Relaxed crystal structures

NdMn12 (I-4m2), relaxed in r2SCAN:
{"group": "I-4m2", "cell": {"a": 9.183, "c": 5.076}, "sites": [["Nd", "2a", 0, 0, 0], ["Mn", "8h", 0.2455, 0.7455, 0.25], ["Mn", "8i", 0.2305, 0, 0.5282], ["Mn", "8i", 0.3533, 0, 0.0384]]}
